Relaxed structures from a DFT study of NO adsorbed on bare Ge(100), with buckled dimers (p(2×2))

They can include metastable forms and reference structures, such as a clean host or a free molecule. Learned potentials proposed many of the starting structures, and made any amorphous part.

A slab (Ge56H16NO, net moment 1 μB), relaxed in r2SCAN+rVV10 with the first 32 atoms held:
74
Lattice="11.3135 0 0 0 11.3135 0 0 0 27" pbc="T T F"
H 3.683 0.842 5.007
H 9.322 0.855 5
H 4.815 1.974 5.007
H 10.459 1.992 5
H 0.855 3.665 5
H 6.498 3.683 5.007
H 1.992 4.802 5
H 7.63 4.815 5.007
H 3.665 6.511 5
H 9.34 6.498 5.007
H 4.802 7.649 5
H 10.472 7.63 5.007
H 0.842 9.34 5.007
H 6.511 9.322 5
H 1.974 10.472 5.007
H 7.649 10.459 5
Ge 2.828 0 5.938
Ge 8.485 0 5.938
Ge 0 2.828 5.938
Ge 5.657 2.828 5.938
Ge 2.828 5.657 5.938
Ge 8.485 5.657 5.938
Ge 0 8.485 5.938
Ge 5.657 8.485 5.938
Ge 1.414 1.414 7.353
Ge 7.071 1.414 7.353
Ge 4.243 4.243 7.353
Ge 9.899 4.243 7.353
Ge 1.414 7.071 7.353
Ge 7.071 7.071 7.353
Ge 4.243 9.899 7.353
Ge 9.899 9.899 7.353
Ge 11.31 0.006 8.76
Ge 8.53 2.785 8.761
Ge 2.787 2.871 8.759
Ge 0.009 5.647 8.761
Ge 5.642 5.669 8.757
Ge 2.869 8.443 8.764
Ge 8.441 8.53 8.759
Ge 5.667 11.306 8.762
Ge 4.227 1.441 10.083
Ge 7.092 4.228 10.074
Ge 9.892 7.108 10.079
Ge 1.441 9.885 10.091
Ge 9.918 1.383 10.259
Ge 1.395 4.259 10.26
Ge 4.257 7.046 10.264
Ge 7.047 9.918 10.263
Ge 8.474 5.684 11.447
Ge 2.838 0.011 11.477
Ge 5.674 2.831 11.469
Ge 0.029 8.477 11.473
Ge 0.006 2.815 11.715
Ge 2.829 5.644 11.724
Ge 5.654 8.478 11.719
Ge 8.501 11.291 11.724
Ge 7.097 1.537 13.05
Ge 9.691 4.188 12.973
Ge 1.417 7.194 13.04
Ge 1.562 1.436 13.074
Ge 4.213 4.078 13.064
Ge 7.226 7.109 13.063
Ge 9.868 9.713 13.067
Ge 4.08 9.845 13.065
Ge 6.353 4.962 13.822
Ge 0.693 10.595 13.835
Ge 4.948 0.673 13.858
Ge 10.65 6.287 14.016
Ge 8.048 3.277 14.626
Ge 3.268 2.381 14.681
Ge 8.89 8.049 14.716
Ge 2.366 8.892 14.661
N 11.081 5.156 15.622
O 10.338 4.756 16.439

A slab (Ge56H16NO, net moment 1 μB), relaxed in r2SCAN+rVV10 with the first 32 atoms held:
74
Lattice="11.3135 0 0 0 11.3135 0 0 0 27" pbc="T T F"
H 3.683 0.842 5.007
H 9.322 0.855 5
H 4.815 1.974 5.007
H 10.459 1.992 5
H 0.855 3.665 5
H 6.498 3.683 5.007
H 1.992 4.802 5
H 7.63 4.815 5.007
H 3.665 6.511 5
H 9.34 6.498 5.007
H 4.802 7.649 5
H 10.472 7.63 5.007
H 0.842 9.34 5.007
H 6.511 9.322 5
H 1.974 10.472 5.007
H 7.649 10.459 5
Ge 2.828 0 5.938
Ge 8.485 0 5.938
Ge 0 2.828 5.938
Ge 5.657 2.828 5.938
Ge 2.828 5.657 5.938
Ge 8.485 5.657 5.938
Ge 0 8.485 5.938
Ge 5.657 8.485 5.938
Ge 1.414 1.414 7.353
Ge 7.071 1.414 7.353
Ge 4.243 4.243 7.353
Ge 9.899 4.243 7.353
Ge 1.414 7.071 7.353
Ge 7.071 7.071 7.353
Ge 4.243 9.899 7.353
Ge 9.899 9.899 7.353
Ge 11.303 0.007 8.763
Ge 8.528 2.784 8.759
Ge 2.787 2.872 8.762
Ge 0.01 5.648 8.755
Ge 5.647 5.667 8.761
Ge 2.872 8.441 8.76
Ge 8.441 8.531 8.763
Ge 5.664 11.3 8.76
Ge 4.219 1.425 10.079
Ge 7.083 4.214 10.078
Ge 9.878 7.09 10.076
Ge 1.432 9.872 10.084
Ge 9.919 1.396 10.263
Ge 1.391 4.267 10.258
Ge 4.266 7.055 10.264
Ge 7.054 9.927 10.27
Ge 8.489 5.645 11.448
Ge 5.635 2.83 11.46
Ge 11.303 8.486 11.474
Ge 2.821 11.309 11.469
Ge 8.472 0.026 11.733
Ge 11.307 2.841 11.717
Ge 2.819 5.669 11.716
Ge 5.658 8.486 11.733
Ge 4.2 4.079 13.009
Ge 7.276 7.105 13.013
Ge 1.56 1.455 13.053
Ge 7.105 1.618 13.076
Ge 9.745 4.231 13.057
Ge 1.457 7.24 13.07
Ge 9.858 9.761 13.059
Ge 4.102 9.891 13.066
Ge 4.964 0.731 13.834
Ge 10.627 6.372 13.829
Ge 0.691 10.628 13.848
Ge 6.261 5.016 14
Ge 3.265 2.41 14.653
Ge 8.071 3.308 14.718
Ge 8.923 8.041 14.664
Ge 2.398 8.947 14.673
N 5.708 6.002 15.659
O 4.634 6.302 16.021

A slab (Ge56H16NO, net moment 1 μB), relaxed in r2SCAN+rVV10 with the first 32 atoms held:
74
Lattice="11.3135 0 0 0 11.3135 0 0 0 27" pbc="T T F"
H 3.683 0.842 5.007
H 9.322 0.855 5
H 4.815 1.974 5.007
H 10.459 1.992 5
H 0.855 3.665 5
H 6.498 3.683 5.007
H 1.992 4.802 5
H 7.63 4.815 5.007
H 3.665 6.511 5
H 9.34 6.498 5.007
H 4.802 7.649 5
H 10.472 7.63 5.007
H 0.842 9.34 5.007
H 6.511 9.322 5
H 1.974 10.472 5.007
H 7.649 10.459 5
Ge 2.828 0 5.938
Ge 8.485 0 5.938
Ge 0 2.828 5.938
Ge 5.657 2.828 5.938
Ge 2.828 5.657 5.938
Ge 8.485 5.657 5.938
Ge 0 8.485 5.938
Ge 5.657 8.485 5.938
Ge 1.414 1.414 7.353
Ge 7.071 1.414 7.353
Ge 4.243 4.243 7.353
Ge 9.899 4.243 7.353
Ge 1.414 7.071 7.353
Ge 7.071 7.071 7.353
Ge 4.243 9.899 7.353
Ge 9.899 9.899 7.353
Ge 11.306 0.005 8.754
Ge 8.522 2.796 8.755
Ge 2.783 2.874 8.762
Ge 0.01 5.646 8.77
Ge 5.651 5.664 8.754
Ge 2.861 8.448 8.755
Ge 8.456 8.514 8.767
Ge 5.665 11.305 8.763
Ge 4.218 1.437 10.085
Ge 7.093 4.231 10.091
Ge 9.885 7.083 10.114
Ge 1.424 9.876 10.09
Ge 9.926 1.405 10.232
Ge 4.252 7.044 10.232
Ge 1.397 4.26 10.275
Ge 7.059 9.911 10.253
Ge 5.662 2.825 11.469
Ge 8.513 5.616 11.494
Ge 0.04 8.456 11.494
Ge 2.829 11.307 11.468
Ge 8.478 0.035 11.681
Ge 11.307 2.808 11.718
Ge 2.848 5.663 11.718
Ge 5.622 8.493 11.681
Ge 7.075 7.011 13.021
Ge 9.96 9.896 13.02
Ge 1.586 1.459 13.061
Ge 7.106 1.565 13.061
Ge 4.199 4.072 13.06
Ge 9.765 4.182 13.068
Ge 1.475 7.206 13.068
Ge 4.091 9.866 13.06
Ge 4.966 0.692 13.836
Ge 6.352 4.856 13.872
Ge 0.802 10.62 13.872
Ge 10.88 6.09 14.136
Ge 9.15 7.822 14.053
Ge 3.275 2.384 14.681
Ge 8.089 3.222 14.695
Ge 2.435 8.883 14.696
O 9.475 7.492 15.934
N 10.417 6.547 16.003

A slab (Ge56H16NO, net moment 1 μB), relaxed in r2SCAN+rVV10 with the first 32 atoms held:
74
Lattice="11.3135 0 0 0 11.3135 0 0 0 27" pbc="T T F"
H 3.683 0.842 5.007
H 9.322 0.855 5
H 4.815 1.974 5.007
H 10.459 1.992 5
H 0.855 3.665 5
H 6.498 3.683 5.007
H 1.992 4.802 5
H 7.63 4.815 5.007
H 3.665 6.511 5
H 9.34 6.498 5.007
H 4.802 7.649 5
H 10.472 7.63 5.007
H 0.842 9.34 5.007
H 6.511 9.322 5
H 1.974 10.472 5.007
H 7.649 10.459 5
Ge 2.828 0 5.938
Ge 8.485 0 5.938
Ge 0 2.828 5.938
Ge 5.657 2.828 5.938
Ge 2.828 5.657 5.938
Ge 8.485 5.657 5.938
Ge 0 8.485 5.938
Ge 5.657 8.485 5.938
Ge 1.414 1.414 7.353
Ge 7.071 1.414 7.353
Ge 4.243 4.243 7.353
Ge 9.899 4.243 7.353
Ge 1.414 7.071 7.353
Ge 7.071 7.071 7.353
Ge 4.243 9.899 7.353
Ge 9.899 9.899 7.353
Ge 11.302 0.011 8.76
Ge 8.531 2.783 8.76
Ge 2.794 2.853 8.761
Ge 0.004 5.661 8.755
Ge 5.648 5.666 8.76
Ge 2.87 8.444 8.769
Ge 8.461 8.519 8.761
Ge 5.653 11.309 8.755
Ge 4.205 1.406 10.116
Ge 7.095 4.22 10.079
Ge 9.909 7.11 10.116
Ge 1.428 9.887 10.092
Ge 1.398 4.27 10.217
Ge 7.044 9.916 10.218
Ge 9.921 1.393 10.266
Ge 4.265 7.048 10.263
Ge 5.652 2.829 11.465
Ge 8.487 5.662 11.465
Ge 0.015 8.526 11.526
Ge 2.79 11.299 11.526
Ge 0.002 2.875 11.684
Ge 2.814 5.642 11.692
Ge 5.672 8.499 11.692
Ge 8.438 11.311 11.685
Ge 1.61 1.563 13.021
Ge 4.207 4.096 13.047
Ge 7.216 7.104 13.046
Ge 9.749 9.702 13.022
Ge 7.096 1.567 13.052
Ge 9.745 4.215 13.052
Ge 1.466 7.189 13.066
Ge 4.124 9.845 13.066
Ge 4.963 0.696 13.833
Ge 6.345 4.966 13.826
Ge 10.616 6.348 13.832
Ge 0.191 11.122 13.989
Ge 3.295 2.406 14.689
Ge 8.041 3.271 14.662
Ge 8.906 8.016 14.688
N 1.43 9.886 14.71
Ge 2.811 8.501 14.81
O 0.824 10.496 15.75
